Relaxed structures from a DFT study of the fcc Rh(111) / 2 atomic planes of bcc W(110) / fcc Rh(111) junction

They can include metastable forms and reference structures, such as a clean host or a free molecule. Learned potentials proposed many of the starting structures, and made any amorphous part.

The stack (Rh60W10), relaxed in r2SCAN under constraints:
70
Lattice="5.335 0 0 1.3736 6.9069 0 0 0 38" pbc="T T F"
Rh 2.662 1.526 6.5
Rh 5.329 1.526 6.5
Rh 1.341 3.829 6.5
Rh 4.009 3.829 6.5
Rh 2.688 6.131 6.5
Rh 5.356 6.131 6.5
Rh 1.326 0.761 8.705
Rh 3.994 0.761 8.705
Rh 2.673 3.063 8.705
Rh 5.341 3.063 8.705
Rh 1.353 5.365 8.705
Rh 4.021 5.365 8.705
Rh 1.341 2.302 10.881
Rh 4.008 2.301 10.878
Rh 2.677 4.601 10.889
Rh 5.347 4.601 10.885
Rh 4.029 6.902 10.88
Rh 6.698 6.902 10.885
Rh 2.7 1.532 13.07
Rh 5.35 1.523 13.08
Rh 1.323 3.841 13.115
Rh 3.989 3.848 13.086
Rh 2.688 6.135 13.114
Rh 5.366 6.133 13.084
Rh 1.396 0.798 15.241
Rh 5.274 3.03 15.251
Rh 4.054 0.73 15.405
Rh 2.648 3.091 15.415
Rh 4.022 5.36 15.352
Rh 1.374 5.359 15.516
W 0.876 0.475 17.609
W 3.362 1.87 17.598
W 5.86 3.266 17.604
W 2.859 4.647 17.612
W 5.224 6.015 17.622
W 4.827 1.185 19.82
W 1.982 2.587 19.806
W 4.344 3.95 19.79
W 1.367 5.325 19.813
W 3.705 6.703 19.812
Rh 2.872 4.593 21.898
Rh 4.16 2.34 22.009
Rh 1.605 6.887 22.012
Rh 5.53 4.585 22.065
Rh 2.921 0.022 22.168
Rh 1.462 2.259 22.171
Rh 1.536 0.751 24.338
Rh 4.215 0.768 24.346
Rh 2.838 3.075 24.307
Rh 5.509 3.076 24.328
Rh 1.546 5.369 24.329
Rh 4.205 5.363 24.301
Rh 2.859 1.531 26.536
Rh 5.527 1.531 26.539
Rh 1.529 3.831 26.532
Rh 4.195 3.83 26.527
Rh 2.88 6.13 26.532
Rh 5.546 6.132 26.536
Rh 1.523 2.293 28.711
Rh 4.19 2.293 28.711
Rh 2.87 4.595 28.711
Rh 5.537 4.595 28.711
Rh 1.55 6.898 28.711
Rh 4.217 6.898 28.711
Rh 1.511 0.756 30.917
Rh 4.179 0.756 30.917
Rh 2.858 3.059 30.917
Rh 5.526 3.059 30.917
Rh 1.538 5.361 30.917
Rh 4.205 5.361 30.917

The stack (Rh60W10), relaxed in r2SCAN under constraints:
70
Lattice="5.335 0 0 1.3736 6.9069 0 0 0 38" pbc="T T F"
Rh 2.662 1.526 6.5
Rh 5.329 1.526 6.5
Rh 1.341 3.829 6.5
Rh 4.009 3.829 6.5
Rh 2.688 6.131 6.5
Rh 5.356 6.131 6.5
Rh 1.326 0.761 8.705
Rh 3.994 0.761 8.705
Rh 2.673 3.063 8.705
Rh 5.341 3.063 8.705
Rh 1.353 5.365 8.705
Rh 4.021 5.365 8.705
Rh 1.342 2.301 10.878
Rh 4.009 2.302 10.881
Rh 2.679 4.601 10.884
Rh 5.345 4.601 10.89
Rh 4.031 6.901 10.885
Rh 6.697 6.902 10.88
Rh 2.684 1.524 13.08
Rh 5.367 1.535 13.07
Rh 1.323 3.848 13.087
Rh 3.99 3.844 13.113
Rh 2.7 6.136 13.085
Rh 5.357 6.136 13.115
Rh 4.064 0.798 15.241
Rh 2.608 3.032 15.252
Rh 1.385 0.739 15.402
Rh 5.312 3.099 15.413
Rh 1.351 5.359 15.351
Rh 4.039 5.359 15.517
W 3.536 0.505 17.608
W 0.686 1.914 17.592
W 3.186 3.298 17.609
W 5.536 4.676 17.623
W 2.563 6.049 17.6
W 2.066 1.206 19.803
W 4.562 2.584 19.819
W 1.718 3.998 19.806
W 4.057 5.364 19.803
W 6.426 6.733 19.794
Rh 2.599 6.043 21.898
Rh 5.293 1.419 22.005
Rh 3.887 3.781 22.002
Rh 5.257 6.037 22.059
Rh 2.641 1.473 22.165
Rh 1.184 3.708 22.168
Rh 1.258 2.2 24.333
Rh 3.938 2.214 24.342
Rh 2.561 4.523 24.3
Rh 5.23 4.526 24.324
Rh 3.928 6.813 24.297
Rh 6.604 6.815 24.327
Rh 1.229 0.673 26.527
Rh 3.895 0.674 26.532
Rh 2.581 2.98 26.531
Rh 5.249 2.98 26.534
Rh 1.252 5.281 26.527
Rh 3.918 5.28 26.523
Rh 2.566 1.44 28.706
Rh 5.234 1.44 28.706
Rh 1.246 3.742 28.706
Rh 3.913 3.742 28.706
Rh 2.593 6.044 28.706
Rh 5.26 6.044 28.706
Rh 1.234 2.206 30.912
Rh 3.902 2.206 30.912
Rh 2.581 4.508 30.912
Rh 5.249 4.508 30.912
Rh 3.928 6.81 30.912
Rh 6.596 6.81 30.912

The stack (Rh60W10), relaxed in r2SCAN under constraints:
70
Lattice="5.335 0 0 1.3736 6.9069 0 0 0 38" pbc="T T F"
Rh 0.115 0.029 6.5
Rh 2.783 0.029 6.5
Rh 1.462 2.332 6.5
Rh 4.13 2.332 6.5
Rh 2.809 4.634 6.5
Rh 5.477 4.634 6.5
Rh 2.794 1.566 8.705
Rh 5.462 1.566 8.705
Rh 1.474 3.868 8.705
Rh 4.141 3.868 8.705
Rh 2.821 6.17 8.705
Rh 5.489 6.17 8.705
Rh 1.452 0.801 10.89
Rh 4.121 0.802 10.885
Rh 2.802 3.103 10.881
Rh 5.472 3.101 10.886
Rh 1.489 5.409 10.88
Rh 4.157 5.408 10.878
Rh 0.095 0.047 13.109
Rh 2.766 0.046 13.088
Rh 1.461 2.334 13.117
Rh 4.137 2.34 13.09
Rh 2.845 4.646 13.072
Rh 5.503 4.627 13.079
Rh 5.43 6.136 15.241
Rh 1.554 3.899 15.256
Rh 2.783 1.553 15.354
Rh 4.197 3.859 15.409
Rh 2.792 6.219 15.405
Rh 5.458 1.565 15.516
W 1.573 0.925 17.626
W 3.938 2.295 17.604
W 0.93 3.682 17.604
W 3.43 5.062 17.596
W 5.916 6.471 17.611
W 3.09 0.244 19.811
W 5.425 1.622 19.811
W 2.454 2.991 19.786
W 4.812 4.359 19.808
W 1.97 5.759 19.817
Rh 3.923 2.334 21.897
Rh 5.192 0.043 22.006
Rh 2.636 4.59 22.004
Rh 1.268 2.342 22.062
Rh 5.336 4.667 22.172
Rh 3.879 6.902 22.167
Rh 2.593 1.563 24.299
Rh 5.252 1.559 24.326
Rh 1.289 3.85 24.328
Rh 3.959 3.852 24.304
Rh 2.583 6.159 24.344
Rh 5.262 6.176 24.336
Rh 1.251 0.795 26.534
Rh 3.918 0.796 26.53
Rh 2.602 3.096 26.526
Rh 5.269 3.095 26.531
Rh 1.271 5.396 26.537
Rh 3.939 5.395 26.535
Rh 2.58 0.029 28.71
Rh 5.248 0.029 28.71
Rh 1.26 2.331 28.71
Rh 3.928 2.331 28.71
Rh 2.607 4.634 28.71
Rh 5.275 4.634 28.71
Rh 2.592 1.566 30.916
Rh 5.26 1.566 30.916
Rh 1.272 3.868 30.916
Rh 3.939 3.868 30.916
Rh 2.619 6.17 30.916
Rh 5.286 6.17 30.916

The stack (Rh60W10), relaxed in r2SCAN under constraints:
70
Lattice="5.335 0 0 1.3736 6.9069 0 0 0 38" pbc="T T F"
Rh 2.662 1.526 6.5
Rh 5.329 1.526 6.5
Rh 1.341 3.829 6.5
Rh 4.009 3.829 6.5
Rh 2.688 6.131 6.5
Rh 5.356 6.131 6.5
Rh 1.326 0.761 8.705
Rh 3.994 0.761 8.705
Rh 2.673 3.063 8.705
Rh 5.341 3.063 8.705
Rh 1.353 5.365 8.705
Rh 4.021 5.365 8.705
Rh 1.338 2.297 10.877
Rh 4.003 2.298 10.89
Rh 2.69 4.597 10.889
Rh 5.355 4.6 10.879
Rh 4.028 6.902 10.87
Rh 6.696 6.905 10.876
Rh 2.666 1.537 13.111
Rh 5.326 1.538 13.082
Rh 1.388 3.818 13.085
Rh 4.045 3.826 13.121
Rh 2.66 6.135 13.067
Rh 5.353 6.147 13.073
Rh 3.976 6.877 15.239
Rh 5.425 4.639 15.256
Rh 5.274 0.037 15.415
Rh 1.335 2.31 15.366
Rh 2.718 4.59 15.434
Rh 3.981 2.315 15.532
W 3.083 0.307 17.611
W 5.451 1.668 17.624
W 2.475 3.043 17.619
W 4.813 4.422 17.6
W 1.971 5.812 17.606
W 1.633 0.985 19.817
W 3.97 2.365 19.81
W 0.994 3.737 19.802
W 3.361 5.101 19.812
W 5.844 6.498 19.823
Rh 2.468 3.077 21.904
Rh 3.739 0.808 22.006
Rh 1.183 5.356 22.02
Rh 5.116 3.08 22.072
Rh 1.029 0.749 22.165
Rh 3.858 5.424 22.182
Rh 2.415 1.56 24.305
Rh 5.081 1.566 24.334
Rh 1.124 3.851 24.338
Rh 3.781 3.853 24.308
Rh 2.479 6.149 24.341
Rh 5.165 6.157 24.351
Rh 2.433 0.019 26.54
Rh 5.099 0.019 26.543
Rh 1.103 2.318 26.537
Rh 3.768 2.319 26.533
Rh 2.454 4.62 26.537
Rh 5.121 4.619 26.542
Rh 1.097 0.78 28.717
Rh 3.764 0.78 28.717
Rh 2.444 3.083 28.717
Rh 5.112 3.083 28.717
Rh 1.124 5.385 28.717
Rh 3.791 5.385 28.717
Rh 2.432 1.546 30.922
Rh 5.1 1.546 30.922
Rh 1.112 3.848 30.922
Rh 3.779 3.848 30.922
Rh 2.459 6.151 30.922
Rh 5.126 6.151 30.922

The stack (Rh59W10), relaxed in r2SCAN under constraints:
69
Lattice="5.335 0 0 1.3736 6.9069 0 0 0 38" pbc="T T F"
Rh 2.662 1.526 6.5
Rh 5.329 1.526 6.5
Rh 1.341 3.829 6.5
Rh 4.009 3.829 6.5
Rh 2.688 6.131 6.5
Rh 5.356 6.131 6.5
Rh 1.326 0.761 8.705
Rh 3.994 0.761 8.705
Rh 2.673 3.063 8.705
Rh 5.341 3.063 8.705
Rh 1.353 5.365 8.705
Rh 4.021 5.365 8.705
Rh 1.337 2.308 10.886
Rh 4.003 2.297 10.864
Rh 2.678 4.605 10.897
Rh 5.342 4.606 10.901
Rh 4.043 6.905 10.877
Rh 6.706 6.897 10.882
Rh 5.339 1.532 13.008
Rh 2.663 1.54 13.078
Rh 3.984 3.793 13.075
Rh 2.737 6.149 13.073
Rh 5.391 6.133 13.145
Rh 1.324 3.863 13.163
Rh 2.645 0.136 15.358
Rh 2.339 2.806 15.397
Rh 4.666 4.369 15.45
Rh 1.702 5.56 15.369
Rh 5.174 1.531 15.477
W 1.457 1.169 17.445
W 0.969 3.897 17.428
W 3.341 5.313 17.418
W 5.751 6.682 17.354
W 3.88 2.568 17.45
W 2.928 0.438 19.599
W 5.253 1.829 19.633
W 2.413 3.218 19.633
W 4.88 4.65 19.612
W 1.888 6.004 19.594
Rh 5.802 6.621 21.714
Rh 3.175 2.007 21.809
Rh 1.771 4.374 21.819
Rh 3.132 6.616 21.859
Rh 0.533 2.052 21.982
Rh 4.406 4.285 21.979
Rh 0.434 0.488 24.109
Rh 3.109 0.496 24.133
Rh 4.475 2.782 24.146
Rh 3.115 5.109 24.131
Rh 5.778 5.108 24.113
Rh 1.818 2.802 24.154
Rh 1.777 1.257 26.342
Rh 4.446 1.254 26.338
Rh 3.132 3.562 26.344
Rh 5.799 3.563 26.343
Rh 1.801 5.862 26.333
Rh 4.468 5.863 26.337
Rh 0.449 2.022 28.517
Rh 3.116 2.022 28.517
Rh 1.796 4.325 28.517
Rh 4.463 4.325 28.517
Rh 3.143 6.627 28.517
Rh 5.81 6.627 28.517
Rh 0.437 0.486 30.723
Rh 3.104 0.486 30.723
Rh 1.784 2.788 30.723
Rh 4.451 2.788 30.723
Rh 3.131 5.091 30.723
Rh 5.798 5.091 30.723

The stack (Rh60W10), relaxed in r2SCAN under constraints:
70
Lattice="5.335 0 0 1.3736 6.9069 0 0 0 38" pbc="T T F"
Rh 0.593 0.25 6.5
Rh 3.26 0.25 6.5
Rh 1.94 2.552 6.5
Rh 4.607 2.552 6.5
Rh 3.287 4.854 6.5
Rh 5.954 4.854 6.5
Rh 0.604 1.786 8.705
Rh 3.272 1.786 8.705
Rh 1.951 4.089 8.705
Rh 4.619 4.089 8.705
Rh 3.298 6.391 8.705
Rh 5.966 6.391 8.705
Rh 1.936 1.019 10.89
Rh 4.604 1.02 10.879
Rh 3.286 3.324 10.878
Rh 5.956 3.32 10.888
Rh 1.959 5.625 10.871
Rh 4.627 5.627 10.877
Rh 0.598 0.265 13.115
Rh 3.262 0.258 13.088
Rh 1.977 2.548 13.113
Rh 4.651 2.547 13.086
Rh 3.28 4.879 13.072
Rh 5.928 4.854 13.07
Rh 3.351 3.366 15.242
Rh 1.898 5.605 15.25
Rh 4.616 1.042 15.37
Rh 0.657 3.295 15.433
Rh 4.585 5.648 15.422
Rh 1.937 1.034 15.53
W 3.435 0.32 17.607
W 0.466 1.692 17.635
W 2.83 3.058 17.605
W 5.31 4.457 17.606
W 2.476 5.85 17.604
W 1.948 0.994 19.817
W 4.28 2.37 19.82
W 1.446 3.764 19.818
W 3.927 5.163 19.82
W 6.29 6.529 19.789
Rh 3.446 0.28 21.895
Rh 2.172 2.573 22.003
Rh 6.1 4.927 21.992
Rh 0.767 0.272 22.054
Rh 4.858 2.616 22.174
Rh 3.406 4.856 22.183
Rh 4.785 1.05 24.31
Rh 2.121 1.057 24.336
Rh 2.105 5.675 24.338
Rh 4.779 5.674 24.312
Rh 3.477 3.343 24.352
Rh 0.829 3.368 24.355
Rh 0.779 0.295 26.545
Rh 3.447 0.296 26.534
Rh 2.129 2.595 26.548
Rh 3.47 4.898 26.547
Rh 6.135 4.902 26.537
Rh 4.798 2.597 26.554
Rh 0.79 1.831 28.72
Rh 3.458 1.831 28.72
Rh 2.137 4.133 28.72
Rh 4.805 4.133 28.72
Rh 3.484 6.436 28.72
Rh 6.152 6.436 28.72
Rh 2.123 1.065 30.925
Rh 4.79 1.065 30.925
Rh 0.802 3.368 30.925
Rh 3.47 3.368 30.925
Rh 2.149 5.67 30.925
Rh 4.817 5.67 30.925

The stack (Rh58W10), relaxed in r2SCAN under constraints:
68
Lattice="5.335 0 0 1.3736 6.9069 0 0 0 38" pbc="T T F"
Rh 2.662 1.526 6.5
Rh 5.329 1.526 6.5
Rh 1.341 3.829 6.5
Rh 4.009 3.829 6.5
Rh 2.688 6.131 6.5
Rh 5.356 6.131 6.5
Rh 1.326 0.761 8.705
Rh 3.994 0.761 8.705
Rh 2.673 3.063 8.705
Rh 5.341 3.063 8.705
Rh 1.353 5.365 8.705
Rh 4.021 5.365 8.705
Rh 5.315 0.004 10.895
Rh 1.347 2.294 10.881
Rh 4.004 2.296 10.889
Rh 2.68 4.601 10.865
Rh 5.354 4.606 10.883
Rh 4.021 6.904 10.894
Rh 4.013 3.836 13.019
Rh 5.371 1.567 13.076
Rh 1.355 3.833 13.079
Rh 2.647 6.108 13.065
Rh 2.703 1.504 13.152
Rh 5.34 6.144 13.151
Rh 4.584 0.953 15.422
Rh 1.559 2.509 15.373
Rh 1.258 5.202 15.354
Rh 3.592 6.676 15.372
Rh 4.061 3.805 15.491
W 0.606 0.051 17.407
W 2.983 1.487 17.395
W 4.888 5.59 17.374
W 5.389 2.818 17.455
W 2.434 4.204 17.45
W 4.456 0.781 19.579
W 1.527 2.112 19.638
W 3.902 3.548 19.627
W 3.448 6.302 19.584
W 0.994 4.915 19.66
Rh 1.821 6.698 21.544
Rh 5.259 2.644 21.612
Rh 2.949 1.088 21.66
Rh 2.29 3.828 21.663
Rh 4.622 5.302 21.681
Rh 1.808 2.095 23.882
Rh 5.88 4.362 23.883
Rh 4.475 2.032 23.958
Rh 3.237 4.397 23.97
Rh 1.871 6.67 24.016
Rh 4.529 6.673 23.956
Rh 0.507 1.303 26.146
Rh 1.863 3.602 26.141
Rh 4.531 3.595 26.139
Rh 3.164 1.305 26.154
Rh 3.204 5.904 26.17
Rh 5.866 5.9 26.152
Rh 1.837 0.536 28.329
Rh 4.505 0.536 28.329
Rh 3.184 2.838 28.329
Rh 5.852 2.838 28.329
Rh 1.864 5.14 28.329
Rh 4.531 5.14 28.329
Rh 1.849 2.072 30.535
Rh 4.516 2.072 30.535
Rh 3.196 4.375 30.535
Rh 5.864 4.375 30.535
Rh 1.876 6.677 30.535
Rh 4.543 6.677 30.535

One of the parted halves (Rh30W10), relaxed in r2SCAN with the first 12 atoms held:
40
Lattice="5.335 0 0 1.3736 6.9069 0 0 0 38" pbc="T T F"
Rh 0.115 0.029 6.5
Rh 2.783 0.029 6.5
Rh 1.462 2.332 6.5
Rh 4.13 2.332 6.5
Rh 2.809 4.634 6.5
Rh 5.477 4.634 6.5
Rh 2.794 1.566 8.705
Rh 5.462 1.566 8.705
Rh 1.474 3.868 8.705
Rh 4.141 3.868 8.705
Rh 2.821 6.17 8.705
Rh 5.489 6.17 8.705
Rh 1.453 0.802 10.891
Rh 4.121 0.802 10.884
Rh 2.804 3.103 10.881
Rh 5.473 3.101 10.886
Rh 1.489 5.409 10.879
Rh 4.156 5.408 10.879
Rh 0.098 0.045 13.111
Rh 2.767 0.048 13.087
Rh 1.464 2.337 13.117
Rh 4.139 2.335 13.088
Rh 2.845 4.645 13.07
Rh 5.497 4.628 13.076
Rh 1.547 3.913 15.241
Rh 5.426 6.132 15.239
Rh 2.789 1.562 15.36
Rh 4.194 3.843 15.402
Rh 2.796 6.215 15.405
Rh 5.468 1.563 15.514
W 1.597 0.882 17.633
W 3.976 2.258 17.628
W 0.991 3.615 17.614
W 3.472 5.02 17.596
W 5.949 6.439 17.616
W 3.067 0.184 19.705
W 5.452 1.573 19.735
W 2.504 2.956 19.703
W 4.931 4.345 19.696
W 2.014 5.702 19.694

One of the parted halves (Rh30), relaxed in r2SCAN with the first 12 atoms held:
30
Lattice="5.335 0 0 1.3736 6.9069 0 0 0 38" pbc="T T F"
Rh 2.58 0.029 28.71
Rh 5.248 0.029 28.71
Rh 1.26 2.331 28.71
Rh 3.928 2.331 28.71
Rh 2.607 4.634 28.71
Rh 5.275 4.634 28.71
Rh 2.592 1.566 30.916
Rh 5.26 1.566 30.916
Rh 1.272 3.868 30.916
Rh 3.939 3.868 30.916
Rh 2.619 6.17 30.916
Rh 5.286 6.17 30.916
Rh 2.569 0.025 22.146
Rh 5.236 0.025 22.145
Rh 1.249 2.328 22.146
Rh 3.916 2.327 22.146
Rh 2.596 4.631 22.146
Rh 5.263 4.63 22.146
Rh 2.583 1.561 24.31
Rh 5.251 1.562 24.312
Rh 1.262 3.863 24.312
Rh 3.931 3.863 24.31
Rh 2.611 6.166 24.311
Rh 5.277 6.165 24.313
Rh 1.249 0.795 26.512
Rh 3.916 0.795 26.513
Rh 2.595 3.097 26.513
Rh 5.263 3.097 26.513
Rh 1.275 5.4 26.513
Rh 3.943 5.4 26.513
